Relaxed surfaces of MoTi3Nb2 (C2/m)

Miller indices refer to the conventional cell with roughly a = 9.7 Å, b = 4.6 Å, c = 5.6 Å, beta = 125.3°. A slab's termination, or an adsorbate's site, needn't be the most stable one. Unless it was free, the lattice is the bulk crystal's, which may come from another functional.

A (010) slab (5 Mo, 10 Nb and 15 Ti atoms), relaxed in r2SCAN:
30
Lattice="5.7278 0 0 -0.0071 7.9238 0 0 0 23.8014" pbc="T T F"
Nb 0.863 2.42 7.43
Nb 4.858 5.503 7.43
Ti 2.864 0 7.493
Ti 3.786 2.772 7.535
Ti 1.934 5.152 7.535
Mo 0 0 7.551
Nb 1.968 1.413 9.629
Ti -0.004 3.962 9.557
Mo 2.86 3.962 9.619
Nb 3.752 6.511 9.629
Ti 4.832 1.252 9.654
Ti 0.889 6.672 9.654
Mo 0 0 11.901
Ti 2.864 0 11.901
Nb 0.845 2.484 11.901
Ti 3.751 2.777 11.901
Ti 1.969 5.147 11.901
Nb 4.876 5.439 11.901
Ti 4.832 1.252 14.148
Ti 0.889 6.672 14.148
Nb 1.968 1.413 14.172
Ti -0.004 3.962 14.244
Mo 2.86 3.962 14.182
Nb 3.752 6.511 14.172
Mo 0 0 16.251
Ti 2.864 0 16.308
Ti 3.786 2.772 16.266
Ti 1.934 5.152 16.266
Nb 0.863 2.42 16.371
Nb 4.858 5.503 16.371

A (001) slab (3 Mo, 6 Nb and 9 Ti atoms), relaxed in r2SCAN with the first 6 atoms held:
18
Lattice="4.5107 0 0 -2.2553 4.8907 0 0 0 26.5506" pbc="T T F"
Nb 2.255 3.384 12.03
Ti 0 1.679 12.175
Nb 0 4.865 12.319
Ti 2.255 1.847 14.469
Mo 0 3.358 14.495
Ti 2.255 4.869 14.521
Nb 2.255 0.094 7.534
Nb 0 1.54 7.709
Ti 2.255 3.32 7.708
Ti 0 3.378 9.787
Mo 0 0.038 9.871
Ti 2.255 1.553 9.862
Nb 0 1.85 16.68
Ti 2.255 0.188 16.891
Nb 2.255 3.376 16.956
Ti 0 0.353 18.99
Mo 2.255 1.828 18.97
Ti 0 3.298 19.077

A (31-2) slab (5 Mo, 10 Nb and 15 Ti atoms), relaxed in r2SCAN:
30
Lattice="5.3819 0 0 -1.4428 8.2229 0 0 0 24.1763" pbc="T T F"
Ti 2.182 4.236 7.493
Nb -0.637 5.468 7.512
Nb 3.956 7.998 7.532
Mo 1.665 6.695 7.644
Ti 2.539 1.108 7.683
Ti -0.236 2.627 7.685
Nb 3.521 3.247 9.693
Ti 0.21 7.435 9.742
Nb 4.198 0.563 9.802
Mo 1.175 1.889 9.774
Ti 0.657 4.608 9.79
Ti 3.161 6.01 9.772
Ti -0.182 2.659 11.984
Ti 2.676 1.185 12.088
Nb 2.361 4.016 12.063
Mo -0.736 5.296 12.088
Nb 1.549 6.577 12.113
Ti -1.291 7.934 12.192
Mo 4.177 0.481 14.403
Nb 1.154 1.808 14.375
Ti 3.699 3.158 14.435
Ti 0.748 4.583 14.404
Ti 3.252 5.985 14.386
Nb 0.388 7.346 14.484
Ti 2.813 1.262 16.493
Mo 2.244 3.898 16.532
Ti -1.237 7.966 16.491
Nb -0.047 2.595 16.644
Nb -0.835 5.125 16.664
Ti 1.727 6.357 16.683

A (20-1) slab (6 Mo, 12 Nb and 18 Ti atoms), relaxed in r2SCAN:
36
Lattice="5.3819 0 0 1.6014 8.191 0 0 0 28.7119" pbc="T T F"
Ti 1.349 0.657 7.744
Ti 3.936 1.862 8.409
Ti 2.152 5.976 8.385
Nb 4.617 7.1 8.938
Nb 1.138 3.038 9.01
Mo 0.01 0.001 9.754
Mo 3.438 4.092 9.772
Nb 5.837 5.181 10.429
Nb 2.373 1.105 10.518
Ti 4.838 2.267 11.179
Ti 2.967 6.296 11.164
Ti 1.951 3.398 12.045
Ti 5.487 7.487 11.972
Ti 0.987 0.456 12.93
Ti 4.47 4.548 12.892
Nb 3.523 1.625 13.607
Nb 1.641 5.724 13.614
Mo 3.943 6.778 14.349
Mo 5.826 2.698 14.363
Nb 2.746 3.753 15.098
Nb 6.245 7.851 15.105
Ti 1.798 0.829 15.782
Ti 5.299 4.928 15.82
Ti 4.282 1.989 16.74
Ti 2.435 6.079 16.667
Ti 1.42 3.181 17.548
Ti 4.93 7.21 17.533
Nb 0.412 0.18 18.194
Nb 3.932 4.295 18.283
Mo 6.331 5.384 18.94
Mo 2.775 1.285 18.958
Nb 3.249 6.438 19.702
Nb 5.152 2.377 19.774
Ti 2.235 3.5 20.327
Ti 5.832 7.615 20.303
Ti 1.436 0.628 20.968

A (310) slab (5 Mo, 10 Nb and 15 Ti atoms), relaxed in r2SCAN:
30
Lattice="5.7278 0 0 2.8604 7.8407 0 0 0 24.1473" pbc="T T F"
Ti 0.851 1.38 7.536
Nb 7.676 6.587 7.467
Ti 2.837 3.907 7.621
Nb 3.768 1.089 7.671
Mo 5.842 3.824 7.709
Ti 4.811 6.423 7.705
Nb 4.816 2.593 9.695
Ti 6.66 5.198 9.685
Ti 2.872 7.788 9.779
Mo 5.738 7.752 9.783
Ti 1.929 2.517 9.871
Nb 3.748 5.117 9.87
Nb 4.836 6.521 11.935
Ti 3.769 1.288 11.967
Mo 2.867 3.837 12.074
Ti 5.731 3.837 12.074
Nb 0.899 1.153 12.212
Ti 7.693 6.386 12.18
Nb 1.987 2.557 14.277
Ti 3.806 5.156 14.276
Ti 5.723 7.726 14.368
Mo 2.857 7.762 14.364
Ti 4.803 2.476 14.462
Nb 6.646 5.08 14.452
Ti 0.924 1.251 16.442
Mo 5.621 3.849 16.438
Ti 2.898 3.767 16.526
Nb 7.694 6.585 16.476
Ti 4.883 6.294 16.611
Nb 3.787 1.087 16.68

A (40-1) slab (10 Mo, 20 Nb and 30 Ti atoms), relaxed in r2SCAN:
60
Lattice="9.0214 0 0 2.2553 9.4579 0 0 0 26.7768" pbc="T T F"
Mo 0.011 0.004 7.879
Nb 2.178 2.478 7.998
Nb 6.853 2.459 7.994
Ti 4.515 4.514 8.42
Ti 9.02 4.602 8.396
Ti 6.753 6.823 8.702
Ti 2.271 6.891 8.658
Ti 4.476 9.117 8.907
Ti 9.06 9.117 8.901
Nb 4.518 1.834 9.242
Nb 9.025 1.901 9.464
Mo 2.263 4.239 9.756
Mo 6.76 4.231 9.766
Nb 4.537 6.597 10.233
Nb 9 6.61 10.198
Ti 2.259 8.807 10.69
Ti 6.767 8.809 10.7
Ti 2.333 1.628 10.958
Ti 6.69 1.627 10.952
Ti 4.512 3.915 11.314
Ti 9.025 3.974 11.322
Nb 2.255 6.117 11.67
Nb 6.771 6.112 11.677
Mo 4.518 8.512 12.196
Mo 9.016 8.503 12.174
Nb 4.511 1.47 12.697
Nb 9.021 1.485 12.701
Ti 2.263 3.637 13.113
Ti 6.76 3.612 13.123
Ti 4.504 5.899 13.391
Ti 9.028 5.928 13.386
Ti 2.248 8.19 13.664
Ti 6.772 8.215 13.654
Nb 2.256 0.884 14.076
Nb 6.766 0.898 14.08
Mo 4.516 3.323 14.603
Mo 9.015 3.314 14.581
Nb 2.256 5.709 15.106
Nb 6.761 5.714 15.1
Ti 4.507 7.853 15.455
Ti 9.02 7.912 15.463
Ti 4.586 0.742 15.824
Ti 8.943 0.74 15.819
Ti 2.252 3.019 16.087
Ti 6.765 3.018 16.077
Nb 8.995 5.23 16.544
Nb 4.532 5.217 16.578
Mo 2.248 7.588 17.021
Mo 6.772 7.596 17.011
Nb 2.251 0.467 17.313
Nb 6.759 0.535 17.535
Ti 4.472 2.71 17.876
Ti 9.056 2.71 17.869
Ti 2.24 4.936 18.119
Ti 6.779 5.003 18.075
Ti 4.512 7.225 18.38
Ti 9.017 7.313 18.357
Nb 2.333 9.349 18.778
Nb 6.679 9.367 18.783
Mo 2.245 2.365 18.898

A (30-1) slab (7 Mo, 14 Nb and 21 Ti atoms), relaxed in r2SCAN:
42
Lattice="4.5107 0 0 0 13.9232 0 0 0 24.799" pbc="T T F"
Nb 2.255 2.09 7.634
Nb 2.255 6.926 7.634
Ti 2.255 11.508 7.641
Ti 0 13.809 7.583
Ti 0 9.196 7.668
Mo 0 4.233 8.005
Nb 0 6.701 9.013
Mo 2.255 9.107 9.034
Ti 2.255 4.415 9.091
Nb 0 11.549 9.114
Ti 0 2.026 9.289
Ti 2.255 13.799 9.278
Ti 0 9.105 10.613
Ti 2.255 6.803 10.659
Nb 2.255 11.281 10.672
Mo 0 13.697 10.84
Nb 2.255 2.216 10.925
Ti 0 4.456 10.854
Ti 2.255 13.645 12.342
Nb 0 1.92 12.432
Mo 2.255 4.401 12.4
Nb 0 6.881 12.367
Ti 0 11.362 12.4
Ti 2.255 9.08 12.457
Ti 0 4.346 13.945
Nb 2.255 6.586 13.874
Mo 0 9.028 13.959
Ti 2.255 1.999 14.14
Nb 2.255 11.444 14.127
Ti 0 13.619 14.186
Ti 0 6.775 15.51
Ti 2.255 8.926 15.521
Ti 2.255 4.387 15.708
Nb 0 11.176 15.685
Nb 0 2.1 15.786
Mo 2.255 13.618 15.765
Mo 0 4.568 16.794
Ti 0 13.528 17.131
Nb 2.255 1.876 17.165
Nb 2.255 6.711 17.165
Ti 0 8.915 17.216
Ti 2.255 11.217 17.158
